Relaxed structures: Fm-3m Pt(100) on I4/mcm Cr5B3(101)

4 cells of Pt(100) on 1 of Cr5B3(101), with [01-1] along [010]; the film is strained by +0.8% and −2.9% in the plane and +1.6% along its normal. The learned potential PET-MAD placed the film on the substrate, for up to three pairs of terminations. DFT then relaxed up to 6 Å on each side of the interface, with the rest of the substrate held and the rest of the film rigid, and the same atoms of each slab alone.

The strained slab of Fm-3m Pt(100) alone (Pt24), relaxed in r2SCAN+rVV10:
24
Lattice="5.4044 0 0 2.7022 5.6114 0 0 0 23.04" pbc="T T F"
Pt 3.042 0.879 6.598
Pt 5.744 0.879 6.598
Pt 3.042 3.685 6.598
Pt 5.744 3.685 6.598
Pt 1.691 2.282 8.541
Pt 4.394 2.282 8.541
Pt 4.394 5.087 8.541
Pt 7.096 5.087 8.541
Pt 3.043 0.877 10.52
Pt 5.745 0.877 10.52
Pt 3.043 3.683 10.52
Pt 5.746 3.683 10.52
Pt 1.693 2.278 12.512
Pt 4.395 2.278 12.512
Pt 4.395 5.084 12.512
Pt 7.097 5.084 12.512
Pt 3.044 0.875 14.502
Pt 5.746 0.875 14.502
Pt 3.044 3.681 14.502
Pt 5.746 3.681 14.502
Pt 1.694 2.28 16.444
Pt 4.396 2.28 16.444
Pt 4.396 5.086 16.444
Pt 7.098 5.086 16.444

The interface (B15Cr25Pt24), relaxed in r2SCAN+rVV10:
64
Lattice="5.4044 0 0 2.7022 5.6114 0 0 0 35.84" pbc="T T F"
Cr 1.744 2.648 6.628
B 6.05 4.439 6.718
Cr 4.582 2.998 7.33
Cr 2.654 4.586 7.326
Cr 3.656 0.844 7.51
B 4.728 5.104 7.602
Cr 0.922 1.318 8.139
B 2.731 2.587 8.509
Cr 6.327 3.935 8.816
B 4.79 0.117 9.085
Cr 3.66 4.347 9.495
Cr 2.707 0.416 9.609
Cr 4.491 2.138 9.784
B 0.648 0.727 10.193
Cr 1.778 2.539 10.509
B 5.405 3.88 10.829
Cr 7.186 5.211 11.145
B 3.34 1.401 11.446
Cr 1.776 0 11.886
Cr 5.404 1.708 12.005
Cr 3.629 3.415 12.124
B 2.064 2.015 12.564
Cr 6.335 3.833 12.878
B 2.707 5.168 13.202
Cr 3.623 0.886 13.514
B 4.767 2.706 13.805
Cr 0.923 1.312 14.249
Cr 2.703 3.027 14.373
Cr 4.462 4.704 14.524
B 6.022 3.346 14.941
Cr 7.201 5.124 15.265
B 2.676 0.837 15.532
Cr 4.469 2.154 15.844
B 3.372 3.957 16.28
Cr 1.75 2.609 16.507
Cr 0.932 0.389 16.829
Cr 5.43 4.254 16.862
B 7.545 4.589 17.349
Cr 3.583 0.776 17.496
B 5.379 2.197 17.743
Pt 1.624 1.783 19.044
Pt 4.22 4.701 19.135
Pt 6.926 4.559 19.301
Pt 4.265 2.007 19.472
Pt 2.859 0.497 21.292
Pt 5.595 0.487 21.31
Pt 2.865 3.326 21.341
Pt 5.593 3.333 21.37
Pt 1.521 1.909 23.324
Pt 4.219 1.911 23.32
Pt 4.218 4.733 23.331
Pt 6.925 4.733 23.337
Pt 2.868 0.514 25.313
Pt 5.57 0.514 25.313
Pt 2.868 3.32 25.313
Pt 5.57 3.32 25.313
Pt 1.517 1.917 27.303
Pt 4.219 1.917 27.303
Pt 4.219 4.723 27.303
Pt 6.921 4.723 27.303
Pt 2.869 0.517 29.245
Pt 5.571 0.517 29.245
Pt 2.869 3.322 29.245
Pt 5.571 3.322 29.245

The interface (B15Cr25Pt24), relaxed in r2SCAN+rVV10:
64
Lattice="5.4044 0 0 2.7022 5.6114 0 0 0 35.84" pbc="T T F"
Cr 1 1.423 6.564
B 2.708 2.552 6.902
Cr 6.459 3.882 7.158
B 4.8 0.136 7.282
Cr 2.706 0.493 7.747
Cr 3.596 4.319 7.778
Cr 4.504 2.149 8.014
B 0.652 0.722 8.444
Cr 1.739 2.607 8.822
B 5.381 3.925 9.053
Cr 7.188 5.234 9.388
B 3.33 1.406 9.672
Cr 1.779 0.014 10.105
Cr 5.396 1.718 10.256
Cr 3.623 3.427 10.37
B 2.063 2.018 10.818
Cr 6.327 3.845 11.115
B 2.708 5.173 11.421
Cr 3.629 0.893 11.746
B 4.766 2.702 12.05
Cr 0.926 1.302 12.49
Cr 2.702 3.009 12.609
Cr 4.479 4.718 12.746
B 6.04 3.322 13.172
Cr 7.189 5.112 13.489
B 2.711 0.858 13.789
Cr 4.476 2.197 14.105
B 3.348 3.988 14.453
Cr 1.781 2.596 14.834
Cr 5.414 4.288 15.019
Cr 0.935 0.398 15.077
B 7.505 4.612 15.583
Cr 3.637 0.781 15.844
B 5.382 2.201 16.095
Cr 3.613 3.499 16.528
B 4.722 5.283 16.864
Cr 1.794 1.75 17.196
Cr 6.362 3.892 17.231
Cr 5.398 0.274 17.28
B 3.259 0.361 17.942
Pt 5.685 1.783 19.302
Pt 2.86 4.496 19.27
Pt 3.002 1.83 19.382
Pt 5.532 4.52 19.453
Pt 1.536 0.372 21.412
Pt 4.267 0.375 21.397
Pt 1.55 3.169 21.446
Pt 4.246 3.178 21.435
Pt 2.895 1.778 23.412
Pt 5.592 1.78 23.427
Pt 2.893 4.593 23.422
Pt 5.594 4.599 23.419
Pt 1.539 0.384 25.405
Pt 4.241 0.384 25.405
Pt 1.539 3.19 25.405
Pt 4.241 3.19 25.405
Pt 2.89 1.787 27.396
Pt 5.592 1.787 27.396
Pt 2.89 4.593 27.396
Pt 5.592 4.593 27.396
Pt 1.54 0.387 29.337
Pt 4.242 0.387 29.337
Pt 1.54 3.192 29.337
Pt 4.242 3.192 29.337
